Relaxed point defects in Ag2MgGeO4 (I-4)

Each is one defect in a periodic cell, named by the atoms that it adds and removes. Nearby atoms may have rearranged, and its site needn't be the most stable one. Unless it was free, the lattice is the bulk crystal's, which may come from another functional.

Mg in place of one O atom (Ag16Ge8Mg9O31, charge +2), loosely relaxed in r2SCAN:
64
Lattice="-10.1109 0 0 0 -10.1109 0 -5.0554 -5.0554 8.5951" pbc="T T T"
Ag -10.097 -5.01 0.014
Ag -0.111 -0.246 0.046
Ag -5.082 -4.898 0.147
Mg -2.617 -7.449 0.186
Mg -2.558 -2.545 0.218
O -8.161 -9.062 0.686
Ag -9.854 -7.686 0.923
O -6.537 -1.274 1.037
O -6.706 -6.315 1.148
O -8.33 -3.945 1.092
O -3.41 -8.906 1.197
O -1.722 -1.175 1.336
O -3.311 -3.937 1.359
O -1.663 -6.42 1.645
Ge -7.444 -10.137 1.913
Ag -10.081 -2.731 2.11
Ag -4.987 -7.497 2.243
Ge -7.636 -5.195 2.155
Ge -2.555 -10.018 2.273
Ag -5.084 -2.597 2.302
Ge -2.531 -5.05 2.478
O -8.745 -10.943 2.817
O -6.478 -9.206 3.082
O -8.924 -6.075 3.073
O -11.371 -9.114 3.177
Mg -10.766 -7.23 3.233
O -3.682 -10.853 3.348
O -6.544 -4.381 3.277
O -11.381 -4.252 3.443
O -3.712 -5.897 3.488
Mg -10.043 -10.253 4.014
Ag -7.484 -2.404 4.032
Mg -5.177 -10.049 4.293
Ag -12.716 -12.629 4.492
Ag -7.85 -7.892 4.457
Mg -5.219 -5.126 4.461
Mg -9.871 -4.962 4.48
Ag -12.77 -7.331 5.145
O -10.616 -6.693 5.159
O -10.764 -11.432 5.311
O -6.075 -11.302 5.503
O -4.363 -8.764 5.484
O -4.43 -3.659 5.467
O -8.95 -3.622 5.48
O -6.107 -6.48 5.562
Ag -12.595 -10.128 6.216
Ag -7.974 -9.88 6.288
Ge -9.745 -7.842 6.338
Ge -9.898 -12.544 6.39
Ge -5.178 -12.501 6.449
Ge -5.21 -7.64 6.562
Ag -12.808 -4.917 6.662
Ag -7.481 -5.007 6.826
O -11.177 -8.496 7.235
O -11.152 -13.452 7.265
O -13.947 -11.746 7.384
O -8.885 -11.638 7.534
O -13.981 -6.842 7.474
O -8.896 -6.837 7.555
O -6.251 -13.257 7.661
O -6.321 -8.486 7.651
Ag -10.05 -5.059 8.269
Mg -12.42 -12.553 8.378
Mg -12.487 -7.686 8.506

Mg in place of one Ag atom (Ag15Ge8Mg9O32, charge +1), relaxed in r2SCAN:
64
Lattice="-10.1109 0 0 0 -10.1109 0 -5.0554 -5.0554 8.5951" pbc="T T T"
Mg -7.626 -7.704 0.033
Mg -2.485 -2.404 0.032
Ag -5.062 -10.114 0.12
O -8.599 -9.167 0.979
O -1.512 -0.942 0.982
O -6.813 -6.307 1.114
O -1.637 -6.216 1.068
O -8.48 -3.895 1.07
O -3.302 -3.801 1.111
O -3.303 -8.85 1.151
O -6.811 -1.261 1.162
Ag -5.048 -7.565 1.897
Ag -5.06 -2.542 1.893
Ge -7.645 -10.165 2.149
Ge -2.467 -10.05 2.146
Ge -7.616 -5.057 2.091
Ge -2.497 -5.05 2.088
Ag -10.147 -7.536 2.425
Ag -10.082 -2.569 2.408
O -3.668 -10.914 3.12
O -6.443 -9.301 3.123
O -3.701 -5.887 3.082
O -6.412 -4.219 3.084
O -8.822 -10.961 3.211
O -11.403 -9.256 3.212
O -8.782 -5.879 3.156
O -11.441 -4.232 3.154
Mg -5.055 -5.053 4.19
Ag -12.598 -12.584 4.254
Mg -5.055 -10.11 4.292
Ag -7.634 -7.64 4.257
Ag -2.578 -7.531 4.323
Mg -10.113 -5.056 4.3
Ag -7.546 -2.576 4.319
Mg -10.112 -10.111 4.399
O -10.937 -6.386 5.447
O -5.907 -6.343 5.381
O -4.199 -3.764 5.378
O -9.289 -3.729 5.449
O -10.946 -11.47 5.501
O -5.864 -11.502 5.461
O -9.28 -8.757 5.51
O -4.249 -8.72 5.467
Ag -7.62 -5.082 6.162
Ag -12.6 -5.025 6.181
Ge -4.997 -12.7 6.441
Ge -5.111 -7.518 6.445
Ge -10.112 -12.668 6.505
Ge -10.111 -7.552 6.508
Ag -12.63 -10.106 6.637
Ag -7.581 -10.108 6.637
O -13.907 -11.86 7.431
O -6.311 -8.356 7.435
O -11.28 -13.527 7.524
O -8.863 -11.86 7.481
O -11.355 -8.359 7.491
O -8.94 -6.689 7.52
O -5.998 -13.651 7.609
O -14.217 -6.569 7.611
Ag -5.059 -10.114 8.445
Mg -7.458 -12.673 8.555
Ag -10.115 -10.118 8.582
Mg -12.762 -7.549 8.562
Mg -5.055 -5.055 8.594

Mg in place of one Ge atom (Ag16Ge7Mg9O32, charge -2), relaxed in r2SCAN:
64
Lattice="-10.1109 0 0 0 -10.1109 0 -5.0554 -5.0554 8.5951" pbc="T T T"
Mg -2.517 -7.583 0.048
Ag -10.112 -5.028 0.007
Mg -7.591 -7.578 0.055
O -3.308 -3.884 1.106
O -6.804 -1.161 1.111
O -8.477 -8.9 1.154
O -3.358 -8.921 1.157
O -1.637 -6.26 1.152
O -6.751 -6.241 1.167
O -8.447 -3.848 1.165
O -1.66 -1.202 1.151
Ag -5.056 -2.523 1.815
Ge -7.605 -10.086 2.149
Ge -2.538 -10.133 2.146
Ge -2.502 -5.067 2.143
Ag -10.108 -2.517 2.147
Ag -5.049 -7.583 2.15
Ge -7.564 -5.027 2.157
Ag -10.106 -7.573 2.459
O -8.786 -10.961 3.145
O -3.724 -11.002 3.141
O -6.393 -9.271 3.143
O -3.712 -5.882 3.138
O -11.426 -4.195 3.135
O -6.375 -4.158 3.149
O -11.463 -9.329 3.185
O -8.746 -5.832 3.198
Mg -5.048 -10.121 4.24
Mg -5.053 -5.047 4.247
Mg -10.129 -10.165 4.315
Mg -10.096 -5.004 4.313
Ag -12.616 -2.534 4.289
Ag -7.618 -2.53 4.29
Ag -12.567 -7.603 4.527
Ag -7.688 -7.564 4.569
O -5.871 -6.408 5.343
O -11 -6.297 5.346
O -5.849 -11.442 5.418
O -9.225 -8.893 5.373
O -4.232 -8.78 5.361
O -4.251 -3.735 5.435
O -10.973 -11.493 5.454
O -9.261 -3.678 5.458
Ag -7.595 -10.139 6.132
Ag -12.607 -5.048 6.154
Ge -5.05 -12.637 6.449
Ge -5.055 -7.59 6.389
Ge -10.114 -12.638 6.499
Mg -10.116 -7.585 6.461
Ag -12.649 -10.064 6.728
Ag -7.565 -5.09 6.693
O -6.207 -8.44 7.431
O -14.016 -6.732 7.43
O -11.299 -13.451 7.541
O -6.254 -13.439 7.466
O -13.96 -11.831 7.466
O -8.923 -11.823 7.533
O -11.402 -8.468 7.575
O -8.817 -6.689 7.556
Ag -10.097 -10.051 8.319
Ag -10.126 -5.12 8.304
Mg -12.699 -7.56 8.593
Mg -7.524 -7.599 8.581
Ag -5.048 -5.081 8.58

Mg in place of one Ge atom (Ag16Ge7Mg9O32, charge -1, atomic moments summing to 1 μB), relaxed in r2SCAN:
64
Lattice="-10.1109 0 0 0 -10.1109 0 -5.0554 -5.0554 8.5951" pbc="T T T"
Mg -7.58 -7.569 0.049
Mg -2.528 -7.592 0.045
Ag -10.119 -5.034 0.037
Mg -2.46 -2.564 0.011
Mg -7.648 -2.483 0.023
Ag -10.095 -0.016 0.018
O -3.379 -8.952 1.129
O -6.723 -6.203 1.125
O -3.351 -3.919 1.08
O -6.763 -1.128 1.093
O -8.458 -8.884 1.163
O -1.656 -6.274 1.157
O -8.448 -3.84 1.176
O -1.658 -1.209 1.166
Ag -5.057 -2.527 1.87
Ge -7.585 -10.077 2.149
Ge -2.549 -10.138 2.146
Ag -5.056 -7.587 2.141
Ge -2.528 -5.078 2.138
Ge -7.55 -5.024 2.151
Ag -10.11 -2.52 2.172
Ag -10.113 -7.575 2.415
O -3.728 -11.006 3.149
O -8.772 -10.948 3.142
O -11.444 -4.212 3.129
O -11.486 -9.316 3.195
O -6.384 -9.263 3.164
O -8.722 -5.854 3.197
O -3.73 -5.891 3.15
O -6.376 -4.156 3.158
Ag -7.615 -12.632 4.295
Mg -10.137 -10.17 4.307
Mg -5.029 -10.109 4.262
Mg -5.074 -5.057 4.268
Mg -10.085 -5.003 4.296
Ag -12.618 -2.538 4.283
Ag -12.545 -7.559 4.427
Ag -7.709 -7.608 4.461
O -5.851 -11.428 5.437
O -9.229 -8.909 5.41
O -4.194 -8.764 5.385
O -5.912 -6.418 5.372
O -10.994 -6.282 5.373
O -4.25 -3.743 5.447
O -10.98 -11.49 5.464
O -9.249 -3.691 5.467
Ag -7.594 -10.134 6.12
Ag -12.605 -5.044 6.125
Ge -5.055 -7.587 6.406
Ge -10.117 -12.647 6.489
Ge -5.048 -12.636 6.454
Mg -10.112 -7.578 6.468
Ag -12.69 -10.024 6.736
Ag -7.522 -5.124 6.736
O -6.21 -8.453 7.434
O -14.01 -6.719 7.434
O -11.294 -13.472 7.539
O -6.26 -13.446 7.46
O -13.953 -11.819 7.461
O -8.943 -11.817 7.542
O -11.397 -8.47 7.598
O -8.815 -6.688 7.578
Ag -10.083 -10.034 8.219
Ag -10.127 -5.129 8.256

Ge in place of one O atom (Ag16Ge9Mg8O31, charge +2), loosely relaxed in r2SCAN:
64
Lattice="-10.1109 0 0 0 -10.1109 0 -5.0554 -5.0554 8.5951" pbc="T T T"
Mg -2.796 -7.504 0.147
Ag -5.199 -4.871 0.053
Mg -2.523 -2.57 0.131
Ag -10.15 -0.411 0.112
Ag -0.132 -5.058 0.174
O -8.346 -9.051 0.88
O -8.235 -3.828 0.897
O -6.595 -1.222 0.994
O -3.577 -8.958 1.177
O -3.402 -3.926 1.22
O -6.726 -6.291 1.256
O -1.804 -6.278 1.313
O -1.789 -1.178 1.271
Ag -10.377 -7.981 1.364
Ge -7.508 -10.182 1.971
Ag -10.058 -2.762 1.953
Ge -7.488 -4.918 2.059
Ge -2.701 -10.086 2.222
Ag -5.049 -2.499 2.2
Ge -2.586 -5.044 2.329
Ag -5.019 -7.53 2.445
O -8.764 -11.021 2.92
O -6.401 -9.375 3.106
O -8.862 -5.534 3.076
O -11.566 -9.203 3.163
O -6.412 -4.148 3.213
O -3.758 -10.988 3.316
O -11.492 -4.142 3.286
Ge -9.188 -7.304 3.4
O -3.713 -5.847 3.441
Mg -10.273 -10.414 3.9
Ag -7.587 -12.521 4.298
Mg -5.141 -10.182 4.385
Mg -5.168 -5.004 4.43
Mg -10.12 -4.853 4.442
Ag -2.715 -12.742 4.536
Ag -12.54 -7.495 4.643
Ag -7.282 -8.022 4.694
O -10.224 -6.839 4.909
O -10.937 -11.462 5.33
O -4.304 -8.738 5.391
O -5.984 -6.392 5.539
O -9.164 -3.657 5.571
O -4.482 -3.631 5.605
O -6.103 -11.312 5.675
Ag -8.007 -10.027 6.322
Ge -9.603 -7.982 6.347
Ge -10.108 -12.553 6.448
Ag -12.678 -10.156 6.375
Ge -5.028 -7.565 6.501
Ag -12.691 -4.903 6.534
Ge -5.212 -12.514 6.644
Ag -7.472 -4.994 6.838
O -11.193 -8.409 7.061
O -13.819 -6.687 7.319
O -11.336 -13.417 7.394
O -9.051 -11.662 7.546
O -8.866 -6.822 7.488
O -14.024 -11.703 7.554
O -6.125 -8.339 7.647
O -6.298 -13.324 7.807
Ag -10.107 -5.099 8.204
Mg -12.404 -7.567 8.354
Mg -12.609 -12.57 8.586

Ge in place of one O atom (Ag16Ge9Mg8O31, charge +4), loosely relaxed in r2SCAN:
64
Lattice="-10.1109 0 0 0 -10.1109 0 -5.0554 -5.0554 8.5951" pbc="T T T"
Mg -7.528 -7.498 0.025
Mg -2.74 -7.533 0.132
Ag -10.133 -5.003 0.08
Mg -2.513 -2.494 0.122
Ag -5.192 -4.971 0.2
O -8.234 -3.865 0.946
O -6.638 -1.132 0.937
O -8.408 -8.965 0.999
O -3.569 -8.971 1.127
O -3.354 -3.921 1.13
O -6.724 -6.324 1.334
O -1.735 -6.277 1.287
O -1.71 -1.162 1.259
Ag -10.301 -7.882 1.383
Ag -10.047 -2.751 1.909
Ge -7.544 -10.171 2.019
Ge -7.48 -4.943 2.118
Ag -5.091 -2.533 2.128
Ge -2.686 -10.097 2.173
Ge -2.55 -5.015 2.274
Ag -5.032 -7.602 2.411
O -8.779 -11.083 2.906
O -11.568 -9.191 3.128
O -8.857 -5.595 3.146
O -3.775 -11.009 3.222
O -6.504 -9.358 3.22
O -11.501 -4.065 3.23
O -6.419 -4.141 3.255
O -3.708 -5.811 3.35
Ge -9.333 -7.307 3.515
Mg -10.331 -10.496 3.81
Ag -7.561 -12.503 4.319
Mg -5.156 -10.255 4.343
Ag -2.656 -7.592 4.35
Mg -5.144 -5.043 4.41
Mg -10.154 -4.737 4.407
Ag -2.749 -12.698 4.492
Ag -7.582 -8.248 4.905
O -10.437 -6.7 4.932
O -10.907 -11.405 5.358
O -4.319 -8.853 5.399
O -6.041 -6.5 5.408
O -6.017 -11.433 5.646
O -9.164 -3.65 5.611
O -4.394 -3.753 5.662
Ag -12.685 -10.175 6.261
Ge -9.769 -7.676 6.376
Ge -5.048 -7.601 6.4
Ge -10.077 -12.499 6.458
Ge -5.12 -12.582 6.648
Ag -12.686 -4.898 6.646
Ag -7.39 -4.897 6.603
Ag -7.555 -10.067 6.983
O -11.128 -8.462 7.135
O -13.86 -6.777 7.291
O -11.3 -13.36 7.426
O -8.973 -11.62 7.53
O -6.26 -8.377 7.486
O -8.851 -6.681 7.486
O -13.981 -11.715 7.568
O -6.198 -13.359 7.864
Ag -10.083 -5.001 8.27
Mg -12.445 -7.593 8.388
Ag -5.084 -5.391 8.567

Ge in place of one O atom (Ag16Ge9Mg8O31, charge -2), loosely relaxed in r2SCAN:
64
Lattice="-10.1109 0 0 0 -10.1109 0 -5.0554 -5.0554 8.5951" pbc="T T T"
Ag -5.185 -5.088 0.075
Ag -10.1 -5.006 0.096
Mg -7.535 -2.555 0.1
Mg -7.63 -7.489 0.172
O -3.446 -8.889 0.94
O -1.789 -1.244 0.897
O -3.268 -4.028 1.031
O -8.429 -8.987 1.103
O -6.655 -1.203 1.11
O -1.577 -6.369 1.203
O -8.346 -3.882 1.194
O -6.768 -6.239 1.362
Ag -10.265 -2.682 1.844
Ge -2.697 -10.18 1.878
Ag -5.04 -2.711 2.009
Ge -7.576 -10.179 2.113
Ge -2.466 -5.151 2.143
Ag -5.045 -7.624 2.319
Ge -7.58 -4.994 2.333
Ag -10.056 -7.6 2.513
O -8.79 -11.239 2.886
O -3.882 -11 2.921
O -11.63 -9.486 2.974
O -6.383 -9.348 3.113
O -3.672 -5.94 3.171
O -11.486 -4.22 3.192
O -8.852 -5.67 3.318
O -6.336 -4.174 3.313
Mg -10.33 -10.592 3.859
Ag -2.659 -2.476 4.046
Mg -5.006 -10.095 4.228
Ag -12.352 -7.685 4.31
Mg -4.88 -4.965 4.333
Ag -7.596 -12.58 4.435
Mg -10.224 -4.979 4.47
Ag -7.242 -7.256 4.6
Ge -9.178 -8.643 4.797
O -11.065 -11.565 5.34
O -5.76 -11.422 5.406
O -4.123 -8.754 5.356
O -4.085 -3.632 5.491
O -5.57 -6.247 5.569
O -9.297 -3.67 5.561
O -11.18 -6.128 5.733
Ag -7.574 -10.062 6.068
Ge -4.99 -12.587 6.486
Ge -10.122 -12.526 6.499
Ag -12.539 -10.105 6.464
Ge -4.93 -7.632 6.475
Ge -10.211 -7.461 6.51
Ag -7.629 -5.135 6.532
Ag -12.77 -4.927 6.816
O -6.252 -13.428 7.403
O -8.888 -11.641 7.427
O -6.18 -8.493 7.399
O -11.331 -8.429 7.539
O -11.299 -13.201 7.623
O -13.982 -11.742 7.57
O -13.977 -6.857 7.643
O -9.083 -6.699 7.694
Mg -7.632 -7.722 8.436
Ag -10.303 -15.045 8.451
Mg -7.575 -12.573 8.535
Ag -5.078 -5.026 8.548

Ge in place of one O atom (Ag16Ge9Mg8O31, charge -1, atomic moments summing to 0.7 μB), loosely relaxed in r2SCAN:
64
Lattice="-10.1109 0 0 0 -10.1109 0 -5.0554 -5.0554 8.5951" pbc="T T T"
Mg -7.618 -7.482 0.146
Ag -5.172 -5.105 0.104
Ag -10.109 -5.011 0.054
Mg -7.576 -2.579 0.128
O -3.429 -8.903 0.92
O -1.782 -1.26 0.923
O -8.431 -8.966 1.093
O -3.287 -4.023 1.081
O -6.661 -1.205 1.096
O -1.58 -6.356 1.219
O -8.373 -3.908 1.258
O -6.773 -6.257 1.379
Ag -10.273 -2.682 1.805
Ge -2.703 -10.19 1.885
Ge -7.574 -10.166 2.086
Ag -5.064 -2.705 2.06
Ag -4.963 -7.592 2.2
Ge -2.461 -5.146 2.178
Ge -7.565 -5.016 2.372
Ag -10.103 -7.609 2.486
O -8.767 -11.224 2.885
O -3.89 -11.006 2.926
O -11.649 -9.487 2.992
O -6.381 -9.32 3.089
O -3.643 -5.947 3.228
O -11.443 -4.224 3.195
O -6.317 -4.193 3.331
O -8.74 -5.754 3.451
Mg -10.351 -10.649 3.789
Ag -2.642 -2.485 4.069
Mg -5.01 -10.088 4.224
Ag -12.342 -7.681 4.346
Ag -7.178 -7.434 4.323
Ag -7.558 -12.562 4.419
Mg -4.893 -5.003 4.38
Mg -10.194 -4.979 4.482
Ge -9.258 -8.619 4.799
O -11.032 -11.518 5.35
O -4.15 -8.727 5.345
O -5.775 -11.392 5.422
O -9.268 -3.643 5.539
O -4.096 -3.632 5.494
O -5.701 -6.292 5.565
O -11.175 -6.086 5.769
Ag -7.642 -10.04 6.039
Ag -12.539 -10.062 6.433
Ge -4.984 -12.564 6.481
Ge -10.098 -12.513 6.491
Ge -4.982 -7.638 6.479
Ag -7.604 -5.11 6.52
Ge -10.235 -7.419 6.555
Ag -12.798 -4.925 6.833
O -6.229 -13.409 7.415
O -8.868 -11.623 7.421
O -6.237 -8.522 7.376
O -13.958 -11.715 7.545
O -11.278 -13.195 7.605
O -11.318 -8.416 7.584
O -9.02 -6.665 7.641
O -14.022 -6.878 7.652
Ag -5.094 -15.123 8.547
Ag -10.313 -15.045 8.469
Mg -7.561 -12.562 8.535
Mg -7.644 -7.735 8.466

Ge in place of one Ag atom (Ag15Ge9Mg8O32, charge +3), loosely relaxed in r2SCAN:
64
Lattice="-10.1109 0 0 0 -10.1109 0 -5.0554 -5.0554 8.5951" pbc="T T T"
Mg -2.506 -2.384 0.049
Ge -0.003 -0.03 0
Mg -7.621 -7.772 0.063
Ag -5.057 -10.132 0.192
O -8.752 -9.359 0.912
O -1.365 -0.809 0.915
O -1.606 -6.233 1.044
O -8.514 -3.924 1.032
O -3.259 -8.858 1.143
O -6.842 -6.356 1.116
O -3.278 -3.798 1.114
O -6.858 -1.312 1.135
Ag -5.045 -7.572 1.837
Ag -5.079 -2.592 1.803
Ge -7.627 -5.069 2.06
Ge -2.497 -5.085 2.063
Ge -7.68 -10.313 2.203
Ge -2.437 -9.969 2.211
Ag -10.214 -7.465 2.533
Ag -10.046 -2.688 2.492
O -3.715 -5.943 3.022
O -6.411 -4.209 3.021
O -3.625 -10.915 3.101
O -6.495 -9.369 3.1
O -8.884 -11.042 3.245
O -8.773 -5.868 3.159
O -11.465 -4.283 3.164
O -11.348 -9.239 3.257
Mg -5.059 -5.072 4.115
Ag -12.522 -12.576 4.207
Ag -7.716 -7.692 4.17
Mg -5.06 -10.145 4.303
Mg -10.113 -5.068 4.302
Ag -2.626 -7.47 4.412
Ag -7.517 -2.677 4.375
Mg -10.111 -10.14 4.482
O -5.958 -6.312 5.34
O -10.91 -6.429 5.425
O -4.162 -3.842 5.351
O -5.847 -11.575 5.512
O -4.285 -8.702 5.502
O -9.316 -3.74 5.461
O -10.977 -11.489 5.575
O -9.24 -8.787 5.566
Ag -7.71 -5.159 6.071
Ag -12.506 -4.994 6.088
Ge -4.894 -12.761 6.403
Ge -5.233 -7.511 6.391
Ge -10.127 -12.702 6.548
Ge -10.1 -7.57 6.526
Ag -7.616 -10.131 6.74
Ag -12.618 -10.153 6.752
O -13.897 -11.935 7.471
O -8.854 -11.913 7.508
O -11.384 -8.356 7.475
O -6.344 -8.331 7.457
O -8.956 -6.674 7.546
O -11.285 -13.593 7.558
O -5.847 -13.831 7.695
O -14.382 -6.444 7.683
Ag -5.073 -10.127 8.39
Mg -12.804 -7.583 8.533
Mg -7.426 -12.69 8.552
Ag -10.123 -10.134 8.586

Ge in place of one Ag atom (Ag15Ge9Mg8O32, charge +1), loosely relaxed in r2SCAN:
64
Lattice="-10.1109 0 0 0 -10.1109 0 -5.0554 -5.0554 8.5951" pbc="T T T"
Ag -5.087 -9.996 0.06
Mg -7.622 -2.554 0.227
Mg -2.548 -2.45 0.16
O -6.852 -6.32 1.011
O -1.883 -6.167 1.002
O -3.262 -8.849 1.059
O -8.412 -8.854 1.245
O -8.548 -3.973 1.237
O -1.596 -1.104 1.236
O -3.529 -3.775 1.253
O -6.728 -1.158 1.301
Ge -10.073 -7.685 1.718
Ag -5.085 -7.607 1.871
Ge -2.352 -9.898 2.144
Ge -7.789 -5.314 2.114
Ge -2.683 -5.077 2.139
Ge -7.535 -10.033 2.299
Ag -5.05 -2.42 2.271
Ag -10.122 -2.526 2.388
O -9.113 -6.341 2.911
O -11.12 -8.926 2.964
O -3.836 -5.999 3.127
O -11.568 -4.337 3.183
O -8.725 -10.857 3.309
O -6.348 -9.132 3.25
O -3.429 -10.558 3.367
O -6.779 -4.662 3.394
Ag -7.448 -2.599 4.006
Ag -2.625 -2.494 3.993
Mg -10.204 -5.225 4.233
Mg -5.163 -5.206 4.299
Mg -10.111 -10.005 4.357
Mg -4.976 -9.959 4.369
Ag -2.646 -7.514 4.495
Ag -7.587 -7.595 4.658
O -9.336 -3.745 5.163
O -4.28 -3.738 5.226
O -11.028 -11.453 5.282
O -5.887 -11.42 5.284
O -10.989 -6.42 5.54
O -9.331 -8.751 5.598
O -5.871 -6.432 5.622
O -4.189 -8.765 5.677
Ge -10.161 -12.691 6.219
Ge -5.076 -12.653 6.27
Ag -12.803 -5.09 6.317
Ag -7.738 -5.054 6.292
Ag -7.504 -10.075 6.547
Ag -12.513 -10.11 6.573
Ge -10.151 -7.552 6.624
Ge -5.052 -7.592 6.684
O -8.973 -11.853 7.247
O -11.299 -13.56 7.284
O -6.289 -13.471 7.283
O -13.968 -11.9 7.325
O -8.942 -6.686 7.595
O -11.311 -8.383 7.677
O -6.264 -8.426 7.677
O -13.996 -6.724 7.702
Ag -5.071 -15.03 8.446
Mg -12.616 -12.748 8.432
Mg -7.622 -12.602 8.403
Ag -5.083 -10.305 8.514
Ag -10.06 -10.236 8.481

Ge in place of one Mg atom (Ag16Ge9Mg7O32, charge +2), relaxed in r2SCAN:
64
Lattice="-10.1109 0 0 0 -10.1109 0 -5.0554 -5.0554 8.5951" pbc="T T T"
Mg -2.55 -7.616 0.015
Mg -7.554 -2.495 0.035
Ag -5.068 -0.008 0.003
Ag -5.08 -5.069 0.088
O -6.755 -6.261 1.119
O -1.72 -6.252 1.115
O -8.394 -3.862 1.126
O -3.368 -3.862 1.075
O -8.436 -8.897 1.182
O -3.32 -8.943 1.215
O -6.794 -1.167 1.24
O -1.688 -1.214 1.172
Ag -10.144 -2.627 1.832
Ag -10.083 -7.472 1.856
Ag -5.071 -7.606 2.137
Ge -7.57 -5.062 2.146
Ge -2.548 -5.045 2.119
Ag -5.027 -2.521 2.134
Ge -2.521 -10.166 2.204
Ge -7.597 -10.049 2.218
O -3.75 -5.876 3.116
O -11.466 -4.209 3.129
O -6.368 -4.223 3.137
O -8.768 -5.892 3.152
O -8.858 -10.853 3.288
O -3.694 -10.943 3.256
O -11.377 -9.364 3.28
O -6.433 -9.267 3.276
Ag -7.515 -7.461 4.245
Mg -10.125 -5.051 4.239
Ag -2.621 -2.641 4.199
Ge -10.123 -10.112 4.301
Mg -5.05 -5.053 4.293
Mg -5.056 -10.11 4.359
Ag -2.67 -7.498 4.353
Ag -7.475 -2.602 4.367
O -10.864 -11.372 5.321
O -9.379 -8.854 5.321
O -10.963 -6.426 5.327
O -9.282 -3.688 5.338
O -5.893 -11.464 5.454
O -4.208 -8.77 5.464
O -5.868 -6.368 5.458
O -4.222 -3.747 5.462
Ge -10.055 -12.627 6.394
Ge -10.177 -7.586 6.388
Ag -12.624 -5.071 6.431
Ag -7.589 -5.029 6.391
Ge -5.056 -12.658 6.46
Ge -5.04 -7.566 6.463
Ag -7.478 -10.135 6.74
Ag -12.732 -10.081 6.76
O -11.272 -13.428 7.386
O -8.89 -11.791 7.417
O -11.327 -8.418 7.429
O -8.948 -6.779 7.361
O -6.246 -13.479 7.493
O -13.961 -11.836 7.472
O -6.253 -8.384 7.469
O -13.964 -6.752 7.502
Ag -5.049 -5.059 8.482
Mg -12.609 -12.672 8.583
Ag -5.056 -10.114 8.579
Mg -7.618 -7.546 8.561

One Ag vacancy (Ag31Ge16Mg16O64, charge -1), relaxed in r2SCAN:
127
Lattice="0 -10.1109 -8.5951 -10.1109 0 -8.5951 10.1109 0 -8.5951" pbc="T T T"
O -1.421 -9.315 -22.539
Mg 0.011 -10.069 -21.524
O 0.85 -8.768 -20.353
O -0.857 -6.402 -20.358
O -4.249 -8.778 -20.341
Ag -2.518 -10.107 -19.383
Ag 2.522 -10.106 -19.356
Ge -0.004 -7.582 -19.353
Ag -7.588 -10.099 -19.299
Ag 7.587 -10.108 -19.329
Ge 5.064 -7.589 -19.328
O -6.265 -8.376 -18.298
O -1.187 -8.419 -18.324
O 3.862 -8.416 -18.317
O -3.866 -6.747 -18.317
O 1.18 -6.746 -18.325
O -1.202 -3.355 -18.317
Ag -5.089 -10.092 -17.197
Ag 0.003 -10.109 -17.208
Ag 5.056 -10.109 -17.188
Mg -2.526 -7.586 -17.198
Mg 2.519 -7.58 -17.199
Ag -0.011 -5.058 -17.206
Mg -2.533 -2.527 -17.181
Mg 2.53 -2.548 -17.198
Mg 7.623 -7.599 -17.145
Ag -0.001 -0.024 -17.112
O -8.385 -9.001 -16.135
O -3.359 -8.92 -16.062
O 1.691 -8.915 -16.06
O -1.696 -6.253 -16.057
O 3.355 -6.248 -16.062
O -3.352 -3.881 -16.064
O 1.686 -3.879 -16.066
O 6.739 -8.939 -16.05
O -6.743 -6.232 -16.048
O -1.724 -1.2 -16.034
Ge -2.523 -10.105 -15.04
Ge 2.519 -10.104 -15.037
Ag -5.067 -7.584 -15.043
Ag -0.002 -7.584 -15.044
Ag 5.064 -7.585 -15.046
Ge -2.524 -5.061 -15.035
Ge 2.519 -5.062 -15.041
Ge -7.566 -5.049 -15.006
Ag 0 -2.517 -15.044
Ag 5.053 -2.527 -15.036
Ge -2.554 -0.011 -15.004
O -6.39 -9.303 -14.04
O -1.333 -9.277 -14.019
O 3.703 -9.271 -14.013
O -3.708 -5.893 -14.012
O 1.327 -5.889 -14.019
O 6.378 -5.858 -14.043
O -6.344 -4.197 -14.027
O -1.337 -4.226 -14.015
O 3.7 -4.233 -14.015
O -3.777 -0.861 -14.027
O 1.348 -0.84 -14.027
O -8.702 -5.855 -13.948
Ag -7.566 -7.577 -12.972
Ag 7.553 -7.584 -12.991
Mg 0.001 -10.106 -12.88
Ag -2.529 -7.59 -12.879
Ag 2.522 -7.576 -12.879
Mg -0.005 -5.06 -12.878
Mg 5.052 -5.05 -12.896
Mg 10.09 -5.098 -12.933
Mg -5.038 -5.049 -12.879
Ag -7.607 -2.557 -12.887
Ag -2.511 -2.5 -12.885
Ag 2.521 -2.524 -12.9
Mg 5.05 -0.003 -12.897
O -4.231 -8.783 -11.762
O 0.835 -8.768 -11.753
O -0.838 -6.401 -11.754
O 4.226 -6.384 -11.763
O -9.32 -3.738 -11.78
O -4.203 -3.708 -11.752
O 0.833 -3.72 -11.759
O 5.881 -3.717 -11.76
O -5.914 -1.348 -11.753
O -0.796 -1.322 -11.778
O 4.224 -1.339 -11.761
O -5.865 -6.388 -11.747
Ag -7.597 -5.06 -10.787
Ag 7.587 -5.061 -10.765
Ge 10.102 -2.539 -10.75
Ge -0.002 -7.585 -10.724
Ge 5.044 -7.576 -10.733
Ag -2.525 -5.068 -10.706
Ag 2.521 -5.062 -10.731
Ge -5.059 -2.527 -10.741
Ge 0.004 -2.519 -10.747
Ge 5.053 -2.527 -10.741
O -1.188 -8.436 -9.724
O -3.849 -6.79 -9.703
O 1.182 -6.733 -9.723
O -6.24 -3.382 -9.73
O 3.862 -3.356 -9.722
O -1.198 -3.336 -9.734
O -8.917 -1.721 -9.738
O -3.878 -1.672 -9.73
O 1.198 -1.701 -9.72
O 6.244 -1.699 -9.722
Mg 2.484 -7.569 -8.551
Ag -5.03 -5.075 -8.607
Ag 5.048 -5.058 -8.592
Mg -2.536 -2.506 -8.604
Mg 2.529 -2.529 -8.584
Ag -0.007 -5.035 -8.515
O -1.734 -6.167 -7.536
O -3.392 -3.81 -7.457
O -6.728 -1.245 -7.452
O -1.69 -1.179 -7.468
O 3.348 -1.175 -7.468
O 1.719 -3.859 -7.443
Ge -2.542 -5.032 -6.478
Ag 5.052 -2.53 -6.458
Ge -7.58 -0.02 -6.476
Ag -0.002 -2.541 -6.449
O -1.358 -4.213 -5.434
O -3.707 -0.821 -5.419
O 1.333 -0.829 -5.422
Ag -2.53 -2.531 -4.305
Mg 5.032 -0.004 -4.282
O -0.836 -1.339 -3.168
